Relaxed surfaces of LaSiAsO6 (P312)

Miller indices refer to the conventional cell with roughly a = 4.8 Å, c = 5.2 Å. A slab's termination, or an adsorbate's site, needn't be the most stable one. Unless it was free, the lattice is the bulk crystal's, which may come from another functional.

A (10-11) slab (4 As, 4 La, 24 O and 4 Si atoms), relaxed in r2SCAN with the first 15 atoms held:
36
Lattice="4.8098 0 0 2.4049 6.7013 0 0 0 27.4735" pbc="T T F"
O 0.562 0.247 11.129
Si 2.405 5.305 11.563
O 1.507 3.783 11.846
La 2.405 1.523 12.107
O 5.754 5.982 12.347
As 4.81 4.442 12.651
O 4.248 2.766 13.128
O 3.303 5.376 13.11
O 1.46 1.799 14.346
O 5.372 4.359 14.392
Si 4.81 2.716 14.826
O 3.912 1.194 15.109
La 2.405 5.635 15.37
O 3.35 3.392 15.61
As 2.405 1.853 15.914
O 3.832 0.422 7.892
O 2.861 2.829 7.892
Si 2.491 1.354 8.538
O 3.957 6.524 8.531
La 4.555 4.071 8.789
O 0.931 1.949 9.187
As 4.824 0.345 9.352
O 6.682 5.347 9.837
O 3.345 1.333 10.012
O 3.872 4.386 11.086
O 1.783 0.231 16.445
O 5.696 2.8 16.405
O 6.189 5.876 17.503
O 2.949 1.792 17.71
Si 2.365 0.137 18.138
O 3.888 5.27 18.313
La 4.913 3.068 18.597
O 0.89 0.709 18.966
As 2.287 5.871 19.011
O 3.303 0.102 19.619
O 1.952 4.325 19.674

A (11-22) slab (6 As, 6 La, 36 O and 6 Si atoms), relaxed in r2SCAN:
54
Lattice="7.1198 0 0 0 8.3308 0 0 0 25.0509" pbc="T T F"
O 2.526 4.208 7.623
O 0.51 1.789 7.981
O 0.341 6.337 8.047
O 3.28 1.738 8.117
O 3.072 6.578 8.122
La 5.66 4.259 8.321
As 1.848 2.74 8.393
Si 1.706 5.521 8.448
O 0.701 4.11 9.037
O 4.707 0.013 9.501
La 0.013 8.209 9.626
Si 3.643 1.397 9.82
O 4.978 2.604 9.814
As 3.517 6.98 9.809
O 4.887 5.721 9.852
O 2.444 0.081 10.096
O 2.31 2.548 10.078
O 2.068 5.854 10.082
O 6.274 4.246 11.403
O 3.94 1.524 11.591
O 6.647 1.633 11.618
O 3.844 6.763 11.611
O 6.496 6.751 11.587
As 5.219 2.792 11.669
La 1.56 4.151 11.711
Si 5.132 5.569 11.681
O 4.025 4.181 11.904
O 0.849 0.016 13.147
La 3.313 8.316 13.34
Si 6.862 1.403 13.369
O 1.03 2.597 13.44
O 5.346 5.798 13.433
As 6.775 6.957 13.382
O 5.497 2.586 13.464
O 0.934 5.689 13.46
O 5.719 0.081 13.647
O 2.806 1.689 14.969
O 2.43 4.246 14.955
O 2.564 6.714 14.973
O 7.107 1.556 15.199
As 1.357 2.815 15.242
Si 1.231 5.562 15.231
O 7.016 6.769 15.237
La 4.861 4.043 15.425
O 0.167 4.178 15.55
O 4.173 8.276 16.014
Si 3.168 1.355 16.603
La 6.334 0.093 16.73
As 3.026 6.905 16.658
O 1.802 2.413 16.928
O 1.594 5.904 16.934
O 4.533 2.172 17.003
O 4.364 5.954 17.07
O 2.348 0.042 17.428

A (11-20) slab (5 As, 5 La, 30 O and 5 Si atoms), relaxed in r2SCAN:
45
Lattice="5.2495 0 0 0 8.3308 0 0 0 27.1489" pbc="T T F"
O 1.587 5.803 7.82
O 1.54 2.505 7.927
O 1.038 0.014 8.59
O 3.334 0.054 8.807
La 0.148 4.067 8.78
Si 2.157 1.354 8.875
As 2.199 6.969 8.855
O 3.569 2.393 9.618
O 3.575 5.933 9.641
O 1.499 1.602 10.419
O 1.508 6.695 10.452
O 1.666 4.195 10.573
La 5.006 8.322 10.858
As 2.671 2.779 11.193
Si 2.673 5.563 11.184
O 3.75 4.2 11.601
O 3.678 1.582 12.119
O 3.68 6.722 12.068
O 1.68 2.636 12.707
O 1.689 5.674 12.662
O 1.628 0.03 12.94
Si 2.625 1.371 13.574
La 0 4.191 13.574
As 2.625 6.973 13.574
O 3.622 0.03 14.208
O 3.57 2.636 14.442
O 3.561 5.674 14.487
O 1.571 1.582 15.03
O 1.57 6.722 15.081
O 1.5 4.2 15.548
As 2.578 2.779 15.956
Si 2.576 5.563 15.965
La 0.244 8.322 16.291
O 3.583 4.195 16.576
O 3.75 1.602 16.73
O 3.741 6.695 16.697
O 1.68 2.393 17.531
O 1.674 5.933 17.507
O 1.915 0.054 18.342
Si 3.093 1.354 18.274
As 3.05 6.969 18.294
La 5.102 4.067 18.369
O 4.211 0.014 18.559
O 3.709 2.505 19.222
O 3.663 5.803 19.329

A (20-21) slab (6 As, 6 La, 36 O and 6 Si atoms), relaxed in r2SCAN with the first 20 atoms held:
54
Lattice="4.8098 0 0 2.4049 11.2951 0 0 0 27.1004" pbc="T T F"
O 3.35 1.266 11.537
O 6.317 10.311 11.692
O 5.372 6.719 12.027
As 4.81 11.175 12.272
O 0.898 0.906 12.442
La 2.405 8.223 12.595
O 1.46 4.254 12.723
Si 4.81 5.271 12.917
O 4.248 9.707 13.213
O 3.35 6.145 13.473
O 3.912 3.895 13.628
O 2.967 0.303 13.963
As 2.405 4.759 14.208
O 5.708 5.786 14.378
La 4.81 1.807 14.531
O 6.27 9.134 14.658
Si 4.81 10.151 14.853
O 1.843 3.292 15.149
O 3.35 11.025 15.409
O 3.912 8.775 15.564
O 1.017 0.593 7.517
O 2.816 8.141 8.061
O 3.545 2.421 8.322
As 4.713 1.273 8.534
La 4.324 9.642 8.695
O 3.817 5.895 8.919
Si 2.472 6.99 9.191
O 6.519 11.152 9.386
O 5.73 7.792 9.62
O 1.542 5.568 9.677
O 0.629 1.774 10.077
As 4.827 6.347 10.307
La 2.516 3.44 10.527
O 3.35 7.522 10.558
O 3.839 10.654 10.775
Si 4.792 0.363 11.04
O 4.268 4.842 11.248
O 2.992 5.142 15.92
As 2.423 9.651 16.082
O 5.729 10.688 16.32
O 3.863 2.591 16.536
Si 2.427 3.703 16.817
La 4.489 6.635 16.991
O 1.755 8.238 17.091
O 1.576 2.281 17.496
O 0.98 4.523 17.458
O 3.096 10.154 17.776
As 4.799 3.077 17.957
O 3.418 4.201 18.199
La 2.844 0.187 18.499
Si 2.424 8.802 18.577
O 3.515 7.679 18.849
O 4.427 1.864 19.106
O 6.12 9.531 19.461
